Relaxed point defects in Ti2Ru3Sn2 (R3m)

Each is one defect in a periodic cell, named by the atoms that it adds and removes. Nearby atoms may have rearranged, and its site needn't be the most stable one. Unless it was free, the lattice is the bulk crystal's, which may come from another functional.

One Sn vacancy (Ru21Sn13Ti14), relaxed in r2SCAN:
48
Lattice="-2.2076 -6.3728 7.0404 -6.6229 -1.2746 -7.0404 4.4152 -5.0983 -7.0404" pbc="T T T"
Ru -2.208 -6.373 -10.511
Ru -2.216 -8.989 -9.738
Ru -4.469 -5.057 -9.738
Ru 0.062 -5.072 -9.738
Ru -3.59 -7.162 -8.287
Ru -0.833 -7.176 -8.287
Ru -2.2 -4.781 -8.287
Ti -2.23 -9.032 -6.959
Ti 0.106 -5.063 -6.959
Ti -4.499 -5.024 -6.959
Sn -0.04 -7.652 -5.54
Sn -4.399 -7.611 -5.54
Sn -2.184 -3.856 -5.54
Sn -2.269 -11.533 -5.348
Sn 2.292 -3.845 -5.348
Sn -6.646 -3.74 -5.348
Ru -2.215 -8.923 -4.403
Ru -4.412 -5.092 -4.403
Ru 0.004 -5.104 -4.403
Ti 0.006 -10.206 -3.691
Ti -4.409 -10.07 -3.655
Ti -6.634 -6.374 -3.691
Ti -2.208 -6.373 -3.72
Ti 2.095 -6.431 -3.655
Ti -4.309 -2.617 -3.655
Ti 0.005 -2.539 -3.691
Ru -0.034 -7.668 -2.712
Ru -4.416 -7.607 -2.712
Ru -2.173 -3.843 -2.712
Sn -6.527 -8.97 -1.673
Sn -2.322 -8.987 -1.652
Sn 2.201 -8.815 -1.673
Sn 0.113 -5.165 -1.652
Sn -4.414 -4.967 -1.652
Sn -2.298 -1.334 -1.673
Ru 0.005 -10.187 -0.985
Ru -6.618 -6.382 -0.985
Ru -2.208 -6.373 -1.04
Ru -0.011 -2.549 -0.985
Ti -0.14 -7.736 -0.012
Ti -4.422 -7.482 -0.012
Ti -2.061 -3.901 -0.012
Sn -2.208 -6.373 1.632
Ru -4.416 -7.678 2.612
Ru 0.027 -7.633 2.612
Ru -2.234 -3.807 2.612
Ru -2.208 -6.373 4.407
Ti -2.208 -6.373 6.857
